Relaxed structures: P63/mmc WSe2(0001) on P-3m1 Ba5Ta4O15(0001)

3 cells of WSe2(0001) on 1 of Ba5Ta4O15(0001), with [01-10] along [11-20]; the film is strained by +1.1% and +1.1% in the plane and −0.2% along its normal. The learned potential PET-MAD placed the film on the substrate, for up to three pairs of terminations. DFT then relaxed up to 6 Å on each side of the interface, with the rest of the substrate held and the rest of the film rigid, and the same atoms of each slab alone.

The interface (10 Ba, 30 O, 24 Se, 8 Ta and 12 W atoms), relaxed in r2SCAN+rVV10:
84
Lattice="5.779 0 0 -2.8895 5.0047 0 0 0 61.44" pbc="T T F"
Ba 0.001 3.341 6.884
O 1.406 0.821 7.196
O 4.361 0.809 7.2
O 2.891 3.374 7.202
Ta 5.777 0.002 8.046
Ba 2.888 1.669 9.213
O -0.001 1.703 9.516
O -1.414 4.154 9.514
O 1.416 4.152 9.516
Ta 0 3.337 10.56
Ba 0 0 11.784
O 2.889 0 11.784
O -1.445 2.502 11.784
O 1.445 2.502 11.784
Ta 2.889 1.668 13.008
O 1.459 0.842 14.037
O 4.32 0.842 14.037
O 2.889 3.32 14.037
Ba 0 3.337 14.281
Ta 0 0 15.485
O 0 1.644 16.342
O -1.466 4.183 16.342
O 1.466 4.183 16.342
Ba 2.889 1.668 16.871
Ba 0 3.337 18.48
O 1.424 0.822 19.009
O 4.355 0.822 19.009
O 2.89 3.361 19.009
Ta 0 0 19.865
Ba 2.889 1.668 21.069
O 0 1.685 21.314
O -1.431 4.162 21.314
O 1.431 4.162 21.314
Ta 0 3.337 22.343
Ba 0 0 23.567
O 2.889 0 23.567
O -1.445 2.502 23.567
O 1.445 2.502 23.567
Ta 2.89 1.668 24.782
O 4.282 0.806 25.831
O 1.448 0.893 25.832
O 2.94 3.305 25.831
Ba 0.001 3.336 26.133
Ta -2.889 5.004 27.297
O -0.192 1.619 28.15
O 1.584 4.027 28.149
O -1.39 4.361 28.15
Ba 2.891 1.667 28.434
Se 0.967 1.656 31.414
Se -1.91 3.331 31.414
Se 0.979 4.986 31.413
W 2.902 1.656 33.069
W 0.012 3.324 33.065
W -2.878 4.992 33.065
Se 0.974 1.656 34.719
Se -1.914 3.325 34.719
Se 0.976 4.991 34.719
Se 2.902 1.654 37.96
Se 0.013 3.322 37.96
Se -2.877 4.991 37.96
W 0.975 1.655 39.614
W -1.915 3.323 39.614
W 0.975 4.991 39.614
Se 2.902 1.655 41.269
Se 0.012 3.323 41.269
Se -2.877 4.992 41.269
Se 0.983 1.665 44.488
Se -1.907 3.333 44.488
Se 0.983 5.002 44.488
W 2.91 1.664 46.142
W 0.02 3.333 46.142
W -2.869 5.001 46.142
Se 0.983 1.664 47.796
Se -1.906 3.332 47.796
Se 0.983 5 47.796
Se 2.916 1.659 51.121
Se 0.027 3.328 51.121
Se -2.863 4.996 51.121
W 0.989 1.661 52.769
W -1.901 3.329 52.769
W 0.989 4.997 52.769
Se 2.918 1.661 54.419
Se 0.029 3.329 54.419
Se -2.861 4.997 54.419

The strained slab of P63/mmc WSe2(0001) alone (24 Se and 12 W atoms), relaxed in r2SCAN+rVV10:
36
Lattice="5.779 0 0 -2.8895 5.0047 0 0 0 38.4" pbc="T T F"
Se 0.992 1.635 7.682
Se -1.897 3.303 7.682
Se 0.993 4.971 7.682
W 2.919 1.635 9.334
W 0.03 3.303 9.334
W -2.86 4.971 9.334
Se 0.993 1.635 10.987
Se -1.897 3.303 10.987
Se 0.993 4.971 10.987
Se 2.913 1.626 14.281
Se 0.024 3.294 14.281
Se 2.913 4.962 14.281
W 0.986 1.627 15.935
W 3.875 3.295 15.935
W 0.986 4.963 15.935
Se 2.913 1.627 17.59
Se 0.023 3.295 17.59
Se 2.913 4.963 17.59
Se 0.993 1.637 20.809
Se -1.896 3.305 20.809
Se 0.994 4.973 20.809
W 2.921 1.636 22.463
W 0.031 3.304 22.463
W -2.858 4.973 22.463
Se 0.994 1.636 24.117
Se -1.895 3.304 24.117
Se 0.994 4.972 24.117
Se 2.927 1.631 27.442
Se 0.038 3.299 27.442
Se -2.852 4.967 27.442
W 1 1.632 29.09
W -1.89 3.3 29.09
W 1 4.969 29.09
Se 2.929 1.632 30.74
Se 0.04 3.3 30.74
Se -2.85 4.969 30.74
